Relaxed structures: Ibam Ba2ZnAs2(110) on R-3m Ge4As2Te7(0001)

3 cells of Ba2ZnAs2(110) on 10 of Ge4As2Te7(0001), with [1-1-1] along [1-210]; the film is strained by +4.9% and −4.3% in the plane and −0.2% along its normal. The learned potential PET-MAD placed the film on the substrate, for up to three pairs of terminations. DFT then relaxed up to 6 Å on each side of the interface, with the rest of the substrate held and the rest of the film rigid, and the same atoms of each slab alone.

The interface (68 As, 48 Ba, 40 Ge, 70 Te and 24 Zn atoms), relaxed in r2SCAN+rVV10:
250
Lattice="-8.2846 0 0 -2.0711 -17.9366 0 0 0 60.48" pbc="T T F"
Te -8.283 -14.348 6.869
Te -4.141 -14.348 6.869
Te -6.212 -10.761 6.869
Te -2.07 -10.761 6.869
Te -8.283 -7.174 6.869
Te -4.141 -7.174 6.869
Te -6.212 -3.586 6.869
Te -2.07 -3.586 6.869
Te -8.283 0.001 6.869
Te -4.141 0.001 6.869
As -6.213 -15.545 8.405
As -2.07 -15.545 8.405
As -8.284 -11.957 8.405
As -4.141 -11.957 8.405
As -6.213 -8.37 8.405
As -2.07 -8.37 8.405
As -8.284 -4.783 8.405
As -4.141 -4.783 8.405
As -6.213 -1.196 8.405
As -2.07 -1.196 8.405
Te -8.28 -16.739 10.241
Te -4.138 -16.739 10.241
Te -6.209 -13.152 10.241
Te -2.067 -13.152 10.241
Te -8.28 -9.564 10.241
Te -4.138 -9.564 10.241
Te -6.209 -5.977 10.241
Te -2.067 -5.977 10.241
Te -8.28 -2.39 10.241
Te -4.138 -2.39 10.241
Ge -8.285 -14.349 11.906
Ge -4.142 -14.349 11.906
Ge -6.213 -10.762 11.906
Ge -2.071 -10.762 11.906
Ge -8.285 -7.175 11.906
Ge -4.142 -7.175 11.906
Ge -6.213 -3.587 11.906
Ge -2.071 -3.587 11.906
Ge -4.142 0 11.906
Ge 0 0 11.906
Te -6.213 -15.545 13.702
Te -2.071 -15.545 13.702
Te -8.285 -11.958 13.702
Te -4.142 -11.958 13.702
Te -6.213 -8.37 13.702
Te -2.071 -8.37 13.702
Te -8.285 -4.783 13.702
Te -4.142 -4.783 13.702
Te -6.213 -1.196 13.702
Te -2.071 -1.196 13.702
Ge -8.285 -16.741 15.414
Ge -4.142 -16.741 15.414
Ge -6.213 -13.154 15.414
Ge -2.071 -13.154 15.414
Ge -8.285 -9.566 15.414
Ge -4.142 -9.566 15.414
Ge -6.213 -5.979 15.414
Ge -2.071 -5.979 15.414
Ge -8.285 -2.392 15.414
Ge -4.142 -2.392 15.414
Te -8.285 -14.349 17.175
Te -4.142 -14.349 17.175
Te -6.213 -10.762 17.175
Te -2.071 -10.762 17.175
Te -8.285 -7.175 17.175
Te -4.142 -7.175 17.175
Te -6.213 -3.587 17.175
Te -2.071 -3.587 17.175
Te -4.142 0 17.175
Te 0 0 17.175
Ge -6.213 -15.545 18.935
Ge -2.071 -15.545 18.935
Ge -8.285 -11.958 18.935
Ge -4.142 -11.958 18.935
Ge -6.213 -8.37 18.935
Ge -2.071 -8.37 18.935
Ge -8.285 -4.783 18.935
Ge -4.142 -4.783 18.935
Ge -6.213 -1.196 18.935
Ge -2.071 -1.196 18.935
Te -8.285 -16.741 20.648
Te -4.142 -16.741 20.648
Te -6.213 -13.154 20.648
Te -2.071 -13.154 20.648
Te -8.285 -9.566 20.648
Te -4.142 -9.566 20.648
Te -6.213 -5.979 20.648
Te -2.071 -5.979 20.648
Te -8.285 -2.392 20.648
Te -4.142 -2.392 20.648
Ge -8.285 -14.349 22.444
Ge -4.142 -14.349 22.444
Ge -6.213 -10.762 22.444
Ge -2.071 -10.762 22.444
Ge -8.285 -7.175 22.444
Ge -4.142 -7.175 22.444
Ge -6.213 -3.587 22.444
Ge -2.071 -3.587 22.444
Ge -4.142 0 22.444
Ge 0 0 22.444
Te -2.051 -15.584 24.097
Te -4.17 -11.97 24.125
Te -6.272 -8.393 24.14
Te -8.306 -4.804 24.133
Te -6.158 -1.231 24.127
Te -6.201 -15.546 24.179
Te -8.304 -11.992 24.16
Te -2.133 -8.381 24.158
Te -4.146 -4.805 24.167
Te -2.042 -1.215 24.165
As -2.153 -13.1 25.771
As -8.299 -16.662 25.94
As -4.171 -9.467 25.871
As -4.166 -2.388 25.928
As -8.236 -2.231 25.868
As -4.217 -16.7 26.004
As -6.29 -13.212 26.043
As -8.219 -9.51 26.033
As -1.923 -5.882 25.977
As -6.141 -5.996 26.093
Te -2.252 -10.85 27.289
Te -1.862 -3.548 27.429
Te -8.327 -14.346 27.458
Te -4.063 -0.048 27.469
Te -4.216 -14.411 27.559
Te -6.34 -10.704 27.638
Te -4.232 -7.252 27.639
Te -8.261 -7.203 27.587
Te -6.146 -3.64 27.558
Te -8.233 -0.012 27.555
Ba -3.693 -4.511 30.12
Ba -7.713 -16.422 30.176
Ba -9.335 -10.285 30.301
As -8.744 -13.403 30.93
As -2.468 -7.432 30.925
As -4.702 -1.506 30.882
Ba -5.482 -8.586 31.082
Ba -7.764 -2.662 31.121
Ba -3.551 -14.515 31.401
As -10.171 -17.264 32.229
As -3.872 -11.246 32.17
As -6.042 -5.355 32.221
Zn -8.866 -15.07 32.813
Zn -1.619 -12.19 32.788
Zn -2.662 -9.09 32.812
Zn -3.724 -6.258 32.777
Zn -4.828 -3.146 32.781
Zn -5.868 -0.342 32.764
As -2.371 -3.958 33.211
As -6.469 -15.917 33.256
As -8.515 -9.922 33.385
Ba -2.67 -0.681 33.52
Ba -6.744 -12.598 33.554
Ba -8.838 -6.623 33.573
As -1.683 -13.839 34.713
As -3.703 -7.842 34.736
As -5.803 -1.888 34.739
Ba -8.979 -16.87 35.451
Ba -2.766 -10.891 35.451
Ba -4.837 -4.912 35.451
Ba -4.548 -15.096 36.094
Ba -6.619 -9.117 36.094
Ba -0.406 -3.138 36.094
As -5.674 -12.156 36.916
As -7.745 -6.177 36.916
As -1.532 -0.198 36.916
Ba -8.816 -13.365 37.829
Ba -2.603 -7.387 37.829
Ba -4.674 -1.408 37.829
As -7.084 -16.022 38.269
As -9.155 -10.043 38.269
As -2.942 -4.064 38.269
Zn -4.764 -16.882 38.811
Zn -5.75 -13.836 38.85
Zn -6.835 -10.903 38.811
Zn -7.821 -7.857 38.85
Zn -0.622 -4.924 38.811
Zn -1.608 -1.879 38.85
As -3.429 -14.697 39.389
As -5.5 -8.718 39.389
As -7.572 -2.739 39.389
Ba -9.978 -17.353 39.829
Ba -3.765 -11.374 39.829
Ba -5.836 -5.396 39.829
As -6.908 -12.583 40.745
As -8.979 -6.604 40.745
As -2.766 -0.625 40.745
Ba -5.967 -15.627 41.565
Ba -8.038 -9.649 41.565
Ba -1.825 -3.67 41.565
Ba -9.82 -13.854 42.209
Ba -3.607 -7.875 42.209
Ba -5.678 -1.896 42.209
As -8.876 -16.893 43.03
As -2.662 -10.914 43.03
As -4.734 -4.935 43.03
Ba -5.804 -12.123 43.944
Ba -7.875 -6.144 43.944
Ba -1.662 -0.166 43.944
As -4.072 -14.78 44.384
As -6.143 -8.801 44.384
As -8.214 -2.822 44.384
Zn -10.036 -15.64 44.925
Zn -3.823 -9.661 44.925
Zn -5.894 -3.682 44.925
Zn -2.738 -12.594 44.964
Zn -4.809 -6.615 44.964
Zn -6.88 -0.636 44.964
As -8.702 -13.454 45.504
As -2.488 -7.476 45.504
As -4.56 -1.497 45.504
Ba -6.966 -16.111 45.944
Ba -9.037 -10.132 45.944
Ba -2.824 -4.154 45.944
As -10.11 -17.32 46.859
As -3.896 -11.341 46.859
As -5.967 -5.362 46.859
Ba -2.955 -14.385 47.679
Ba -5.026 -8.406 47.679
Ba -7.097 -2.428 47.679
Ba -6.809 -12.612 48.323
Ba -8.88 -6.633 48.323
Ba -2.666 -0.654 48.323
As -5.844 -15.649 49.111
As -7.915 -9.67 49.111
As -1.702 -3.691 49.111
Ba -9.065 -16.89 50.178
Ba -2.852 -10.911 50.178
Ba -4.923 -4.932 50.178
As -9.368 -13.577 50.559
As -3.155 -7.598 50.559
As -5.226 -1.619 50.559
Zn -5.978 -17.317 51.002
Zn -7.018 -14.447 50.973
Zn -8.049 -11.338 51.002
Zn -9.089 -8.468 50.973
Zn -1.835 -5.36 51.002
Zn -2.875 -2.489 50.973
As -5.724 -12.235 51.578
As -7.795 -6.256 51.578
As -1.582 -0.277 51.578
Ba -4.016 -14.945 52.034
Ba -6.087 -8.966 52.034
Ba -8.158 -2.987 52.034
As -7.006 -16.05 52.942
As -9.077 -10.072 52.942
As -2.864 -4.093 52.942
Ba -8.076 -13.078 53.621
Ba -1.863 -7.099 53.621
Ba -3.934 -1.12 53.621

The strained slab of Ibam Ba2ZnAs2(110) alone (48 As, 48 Ba and 24 Zn atoms), relaxed in r2SCAN+rVV10:
120
Lattice="-8.2846 0 0 -2.0711 -17.9366 0 0 0 38.4" pbc="T T F"
Ba -7.733 -16.4 7.482
Ba -1.52 -10.422 7.482
Ba -3.59 -4.442 7.482
As -8.807 -13.424 8.15
As -2.593 -7.445 8.151
As -4.664 -1.466 8.15
Ba -3.524 -14.535 9.063
Ba -5.596 -8.556 9.062
Ba -7.666 -2.577 9.062
As -10.107 -17.244 9.517
As -3.894 -11.265 9.517
As -5.965 -5.286 9.516
Zn -8.809 -15.047 10.109
Zn -1.576 -12.162 10.083
Zn -2.596 -9.069 10.108
Zn -3.647 -6.183 10.084
Zn -4.667 -3.09 10.108
Zn -5.718 -0.204 10.083
As -6.442 -15.9 10.527
As -8.513 -9.921 10.527
As -2.3 -3.943 10.527
Ba -6.764 -12.594 10.87
Ba -8.836 -6.616 10.869
Ba -2.622 -0.637 10.87
As -1.7 -13.837 11.981
As -3.771 -7.859 11.98
As -5.842 -1.88 11.98
Ba -9.025 -16.874 12.762
Ba -2.812 -10.895 12.762
Ba -4.883 -4.917 12.762
Ba -4.594 -15.101 13.406
Ba -6.665 -9.122 13.406
Ba -0.451 -3.143 13.406
As -5.72 -12.161 14.227
As -7.791 -6.182 14.227
As -1.578 -0.203 14.227
Ba -8.862 -13.37 15.141
Ba -2.649 -7.391 15.141
Ba -4.72 -1.412 15.141
As -7.13 -16.027 15.581
As -9.201 -10.048 15.581
As -2.987 -4.069 15.581
Zn -4.809 -16.887 16.122
Zn -6.881 -10.908 16.122
Zn -0.667 -4.929 16.122
Zn -5.795 -13.841 16.162
Zn -7.867 -7.862 16.162
Zn -1.653 -1.883 16.162
As -3.475 -14.701 16.701
As -5.546 -8.722 16.701
As -7.617 -2.743 16.701
Ba -10.024 -17.358 17.141
Ba -3.81 -11.379 17.141
Ba -5.881 -5.4 17.141
As -6.954 -12.588 18.057
As -9.025 -6.609 18.057
As -2.811 -0.63 18.057
Ba -6.013 -15.632 18.877
Ba -8.084 -9.653 18.877
Ba -1.871 -3.674 18.877
Ba -9.866 -13.858 19.52
Ba -3.653 -7.88 19.52
Ba -5.724 -1.901 19.52
As -8.921 -16.897 20.342
As -2.708 -10.918 20.342
As -4.779 -4.94 20.342
Ba -5.85 -12.128 21.255
Ba -7.921 -6.149 21.255
Ba -1.708 -0.17 21.255
As -4.118 -14.785 21.695
As -6.189 -8.806 21.695
As -8.26 -2.827 21.695
Zn -10.082 -15.645 22.237
Zn -3.869 -9.666 22.237
Zn -5.94 -3.687 22.237
Zn -2.784 -12.599 22.276
Zn -4.855 -6.62 22.276
Zn -6.926 -0.641 22.276
As -8.747 -13.459 22.815
As -2.534 -7.48 22.815
As -4.605 -1.501 22.815
Ba -7.012 -16.116 23.255
Ba -9.083 -10.137 23.255
Ba -2.869 -4.158 23.255
As -10.155 -17.325 24.171
As -3.942 -11.346 24.171
As -6.013 -5.367 24.171
Ba -3.001 -14.39 24.991
Ba -5.072 -8.411 24.991
Ba -7.143 -2.432 24.991
Ba -6.854 -12.616 25.635
Ba -8.925 -6.637 25.635
Ba -2.712 -0.658 25.635
As -5.89 -15.654 26.422
As -7.961 -9.675 26.422
As -1.748 -3.696 26.422
Ba -9.111 -16.894 27.49
Ba -2.897 -10.915 27.49
Ba -4.968 -4.936 27.49
As -9.414 -13.581 27.871
As -3.201 -7.602 27.871
As -5.272 -1.623 27.871
Zn -6.023 -17.322 28.314
Zn -7.063 -14.452 28.284
Zn -8.095 -11.343 28.314
Zn -9.134 -8.473 28.284
Zn -1.881 -5.364 28.314
Zn -2.921 -2.494 28.284
As -5.77 -12.239 28.89
As -7.841 -6.26 28.89
As -1.628 -0.281 28.89
Ba -4.061 -14.95 29.346
Ba -6.132 -8.971 29.346
Ba -8.204 -2.992 29.346
As -7.052 -16.055 30.254
As -9.123 -10.076 30.254
As -2.909 -4.097 30.254
Ba -8.122 -13.082 30.932
Ba -1.909 -7.103 30.932
Ba -3.98 -1.125 30.932
